Relaxed structures from a DFT study of a free-standing (001) film of 6 cation layers cut from tetragonal (P42/nmc) ZrO2; indexed on a 3.6 × 3.6 × 5.2 Å cell, with 2 NH3 taken up on each face per 26 Å² cell

They can include metastable forms, forms that only their symmetry keeps from distorting, and reference structures, such as a clean host or a free molecule. Many lattices were held, and may come from another functional. Learned potentials proposed many of the starting structures, and made any amorphous part.

A film (12 H, 4 N, 24 O and 12 Zr atoms), relaxed in r2SCAN+rVV10:
52
Lattice="5.0837 0 0 0 5.0837 0 0 0 33.5" pbc="T T F"
H 4.465 1.557 6.978
H 1.007 3.174 6.978
N 4.131 1.241 7.88
H 3.118 1.383 7.944
N 1.321 3.512 7.88
H 1.176 4.525 7.941
H 4.27 0.228 7.965
H 2.333 3.375 7.968
O 1.568 0.992 9.14
O 3.875 3.768 9.149
Zr 0.177 2.382 9.783
Zr 2.713 4.93 10.355
O 4.149 1.196 11.007
O 1.362 3.494 11.009
O 1.612 0.948 11.9
O 3.811 3.832 11.892
Zr 0.026 0.026 12.811
Zr 2.533 2.534 12.811
O 3.88 1.318 13.791
O 1.249 3.769 13.798
O 1.292 1.268 14.431
O 3.811 3.84 14.451
Zr 0.002 2.549 15.424
Zr 2.546 0 15.453
O 3.804 1.287 16.439
O 1.269 3.824 16.449
O 1.261 1.287 17.051
O 3.808 3.826 17.061
Zr 5.077 0.017 18.047
Zr 2.537 2.551 18.076
O 3.814 1.265 19.049
O 1.248 3.837 19.07
O 1.293 1.337 19.702
O 3.745 3.787 19.708
Zr 0.008 2.571 20.689
Zr 2.515 5.078 20.688
O 3.81 1.276 21.606
O 0.926 4.161 21.601
O 1.173 1.617 22.491
O 3.47 3.914 22.493
Zr 4.905 0.182 23.144
Zr 2.356 2.731 23.717
O 3.742 1.344 24.35
O 0.967 4.121 24.362
H 0.201 1.738 25.533
H 3.348 4.885 25.532
H 1.357 0.587 25.558
N 1.214 1.6 25.62
H 4.499 3.729 25.558
N 3.486 3.872 25.62
H 1.528 1.937 26.521
H 3.15 3.559 26.522

A film (12 H, 4 N, 24 O and 12 Zr atoms), relaxed in r2SCAN+rVV10:
52
Lattice="5.0837 0 0 0 5.0837 0 0 0 33.1" pbc="T T F"
H 2.83 0.602 6.989
H 0.287 3.144 6.989
H 4.377 0.796 7.601
H 1.835 3.338 7.601
N 3.388 0.992 7.737
N 0.846 3.535 7.738
H 3.252 2.007 7.796
H 0.71 4.549 7.797
O 0.956 1.03 8.876
O 3.498 3.571 8.876
Zr 2.509 0.019 9.815
Zr 5.051 2.561 9.816
O 3.751 1.29 10.777
O 1.208 3.832 10.778
O 1.226 1.312 11.439
O 3.767 3.853 11.439
Zr 5.046 0.031 12.429
Zr 2.504 2.572 12.429
O 3.783 1.31 13.436
O 1.241 3.851 13.439
O 1.24 1.307 14.037
O 3.785 3.852 14.037
Zr 2.506 0.031 15.049
Zr 5.049 2.575 15.049
O 3.775 1.307 16.059
O 1.241 3.84 16.065
O 1.234 1.3 16.653
O 3.78 3.846 16.652
Zr 5.043 0.038 17.653
Zr 2.506 2.575 17.675
O 3.786 1.294 18.656
O 1.222 3.861 18.673
O 1.263 1.361 19.301
O 3.723 3.818 19.301
Zr 2.489 0.022 20.287
Zr 5.062 2.596 20.288
O 3.783 1.301 21.211
O 0.906 4.179 21.2
O 1.151 1.632 22.085
O 3.454 3.932 22.084
Zr 4.887 0.198 22.744
Zr 2.34 2.745 23.306
O 3.724 1.36 23.948
O 0.951 4.134 23.955
H 0.185 1.754 25.128
H 4.484 3.744 25.148
H 3.33 4.899 25.131
H 1.342 0.603 25.152
N 1.198 1.616 25.212
N 3.471 3.886 25.21
H 1.515 1.955 26.111
H 3.135 3.564 26.11

A film (12 H, 4 N, 24 O and 12 Zr atoms), relaxed in r2SCAN+rVV10:
52
Lattice="5.0837 0 0 0 5.0837 0 0 0 33.5" pbc="T T F"
H 1.178 1.239 7.02
H 0.249 2.584 7.239
H 4.676 1.115 7.551
N 0.453 1.656 7.591
H 2.649 3.844 7.767
H 1.362 4.707 8.32
N 2.055 4.013 8.571
O 2.937 1.446 8.956
H 3.596 2.193 9.119
O 4.553 3.402 9.471
Zr 1.185 2.389 9.865
Zr 3.423 4.866 10.249
O 0.071 0.847 10.524
O 1.849 3.76 11.277
O 2.354 1.287 11.559
O 4.198 4.173 12.151
Zr 0.798 0.201 12.516
Zr 3 2.748 12.946
O 4.687 1.63 13.285
O 1.44 3.85 13.938
O 1.938 1.248 14.219
O 3.793 3.47 14.827
Zr 0.377 2.336 15.197
Zr 2.582 4.876 15.624
O 4.25 0.93 15.991
O 1.021 3.783 16.612
O 1.517 1.3 16.888
O 3.371 4.154 17.511
Zr 5.039 0.207 17.877
Zr 2.161 2.747 18.304
O 3.829 1.614 18.674
O 0.6 3.835 19.282
O 1.098 1.232 19.562
O 2.935 3.452 20.217
Zr 4.622 2.335 20.554
Zr 1.741 4.882 20.985
O 3.424 0.909 21.348
O 0.184 3.796 21.941
O 0.69 1.323 22.223
O 2.466 4.236 22.976
Zr 4.199 0.217 23.251
Zr 1.353 2.694 23.635
O 3.068 1.681 24.027
H 4.026 2.89 24.38
O 4.684 3.637 24.544
N 0.483 1.07 24.929
H 1.177 0.377 25.179
H 4.974 1.238 25.733
N 2.086 3.427 25.908
H 2.948 3.967 25.947
H 2.29 2.498 26.26
H 1.362 3.844 26.48

A film (12 H, 4 N, 24 O and 12 Zr atoms), relaxed in r2SCAN+rVV10:
52
Lattice="5.0837 0 0 0 5.0837 0 0 0 33.5" pbc="T T F"
H 3.444 3.566 7.001
H 2.911 0.022 7.194
N 2.918 4.181 7.608
H 1.949 3.867 7.699
H 0.104 1.258 7.758
H 3.952 2.165 8.343
N 4.613 1.436 8.574
O 0.358 3.962 9.022
H 1.366 0.072 9.225
O 2.004 0.82 9.444
Zr 3.843 4.858 9.85
Zr 0.849 2.397 10.248
O 2.649 3.34 10.497
O 4.404 1.202 11.274
O 4.906 3.81 11.582
O 1.655 1.635 12.148
Zr 3.331 2.722 12.515
Zr 0.466 0.212 12.951
O 2.154 4.173 13.276
O 3.986 1.305 13.94
O 4.485 3.787 14.222
O 1.259 0.929 14.823
Zr 2.926 4.874 15.194
Zr 0.045 2.334 15.622
O 1.714 3.47 15.987
O 3.569 1.239 16.607
O 4.064 3.84 16.886
O 0.836 1.609 17.507
Zr 2.504 2.745 17.872
Zr 4.707 0.206 18.3
O 1.29 4.149 18.672
O 3.149 1.292 19.272
O 3.647 3.774 19.555
O 0.396 0.907 20.218
Zr 2.084 4.868 20.544
Zr 4.303 2.357 20.98
O 0.895 3.446 21.349
O 2.728 1.269 21.913
O 3.231 3.877 22.222
O 4.987 1.738 22.999
Zr 1.703 2.682 23.248
Zr 3.792 0.22 23.646
O 0.547 4.257 24.054
H 1.185 5.006 24.273
O 2.194 1.116 24.474
N 3.022 3.643 24.923
H 3.683 2.913 25.154
H 2.447 3.82 25.739
H 0.605 1.208 25.8
N 4.719 0.898 25.89
H 4.722 5.056 26.304
H 4.195 1.515 26.499
